Relaxed crystal structures

LiCuCl4 (P21/c), relaxed in r2SCAN+U+rVV10:
{"group": "P2_1/c", "cell": {"a": 6.017, "b": 3.688, "c": 12.285, "beta": 117.01}, "sites": [["Li", "2a", 0, 0, 0], ["Cu", "2d", 0.5, 0, 0.5], ["Cl", "4e", 0.2107, 0.1436, 0.8687], ["Cl", "4e", 0.3077, 0.4984, 0.1135]]}

Cs2CuSbCl6 (Fm-3m), relaxed in r2SCAN+U+rVV10:
{"group": "Fm-3m", "cell": {"a": 10.337}, "sites": [["Cs", "8c", 0.25, 0.25, 0.25], ["Cu", "4b", 0.5, 0.5, 0.5], ["Sb", "4a", 0, 0, 0], ["Cl", "24e", 0.2569, 0, 0]]}

KCuCl4 (I4/mcm), relaxed in r2SCAN+U+rVV10:
{"group": "I4/mcm", "cell": {"a": 7.046, "c": 12.688}, "sites": [["K", "4a", 0, 0, 0.25], ["Cu", "4d", 0, 0.5, 0], ["Cl", "16l", 0.1555, 0.6555, 0.1195]]}

Rb2CuScCl6 (Fm-3m), relaxed in r2SCAN+U+rVV10:
{"group": "Fm-3m", "cell": {"a": 9.978}, "sites": [["Rb", "8c", 0.25, 0.25, 0.25], ["Cu", "4b", 0.5, 0.5, 0.5], ["Sc", "4a", 0, 0, 0], ["Cl", "24e", 0.2485, 0, 0]]}

CuCl3 (P-1), relaxed in r2SCAN+U+rVV10:
{"group": "P-1", "cell": {"a": 3.819, "b": 6.191, "c": 9.775, "alpha": 71.56, "beta": 62.26, "gamma": 62.83}, "sites": [["Cu", "2i", -0.0395, 0.9895, 0.1762], ["Cl", "2i", 0.0347, 0.2466, -0.045], ["Cl", "2i", 0.0262, 0.217, 0.2807], ["Cl", "2i", -0.0782, 0.723, 0.3782]]}

CuGaCl4 (P-42c), relaxed in r2SCAN+U+rVV10:
{"group": "P-42c", "cell": {"a": 5.292, "c": 10.186}, "sites": [["Cu", "2e", 0, 0, 0], ["Ga", "2b", 0.5, 0, 0.25], ["Cl", "8n", 0.2655, 0.247, 0.1276]]}

CuTeCl5 (P4/n), relaxed in r2SCAN+U+rVV10:
{"group": "P4/n", "origin": 2, "cell": {"a": 7.918, "c": 5.602}, "sites": [["Cu", "2b", 0.25, 0.75, 0.5], ["Te", "2c", 0.25, 0.25, 0.2752], ["Cl", "2c", 0.25, 0.25, 0.8554], ["Cl", "8g", 0.3582, 0.55, 0.2454]]}

CuTeCl5 (C2), relaxed in r2SCAN+U+rVV10:
{"group": "I2", "cell": {"a": 7.932, "b": 5.606, "c": 7.898, "beta": 90.1}, "sites": [["Cu", "2b", 0, 0.25, 0.5], ["Te", "2a", 0, 0.0155, 0], ["Cl", "2a", 0, 0.5977, 0], ["Cl", "4c", 0.1071, -0.0098, 0.3016], ["Cl", "4c", 0.3002, 0.0069, 0.8933]]}

CuTeBrCl4 (C2), relaxed in r2SCAN+U+rVV10:
{"group": "I2", "cell": {"a": 8.033, "b": 5.654, "c": 7.972, "beta": 90.21}, "sites": [["Cu", "2b", 0, 0.25, 0.5], ["Te", "2a", 0, 0.0064, 0], ["Br", "2a", 0, 0.5581, 0], ["Cl", "4c", 0.0998, -0.0104, 0.3019], ["Cl", "4c", 0.2993, 0.0049, 0.9009]]}

CuSeCl5 (C2), relaxed in r2SCAN+U+rVV10:
{"group": "I2", "cell": {"a": 7.85, "b": 5.407, "c": 7.774, "beta": 90.21}, "sites": [["Cu", "2b", 0, 0.25, 0.5], ["Se", "2a", 0, -0.0317, 0], ["Cl", "2a", 0, 0.5668, 0], ["Cl", "4c", 0.1008, -0.0164, 0.295], ["Cl", "4c", 0.2906, 0.0058, 0.9008]]}

CuTeCl5 (C2), relaxed in HSE06+D3:
{"group": "I2", "cell": {"a": 7.903, "b": 5.597, "c": 7.861, "beta": 90.12}, "sites": [["Cu", "2b", 0, 0.25, 0.5], ["Te", "2a", 0, 0.0184, 0], ["Cl", "2a", 0, 0.6042, 0], ["Cl", "4c", 0.1065, -0.0115, 0.2998], ["Cl", "4c", 0.2983, 0.008, 0.8939]]}

CuTeCl5 (P-1), relaxed in r2SCAN+U+rVV10:
{"group": "P-1", "cell": {"a": 6.414, "b": 7.317, "c": 8.195, "alpha": 101.7, "beta": 82.74, "gamma": 73.63}, "sites": [["Cu", "2i", 0.6776, 0.8015, 0.4528], ["Te", "2i", 0.9028, 0.2174, 0.2089], ["Cl", "2i", 0.1973, 0.8423, 0.1009], ["Cl", "2i", -0.0336, 0.2604, 0.5066], ["Cl", "2i", 0.6075, 0.5385, 0.2869], ["Cl", "2i", 0.1787, 0.3517, 0.1204], ["Cl", "2i", 0.5851, 0.0436, 0.3009]]}
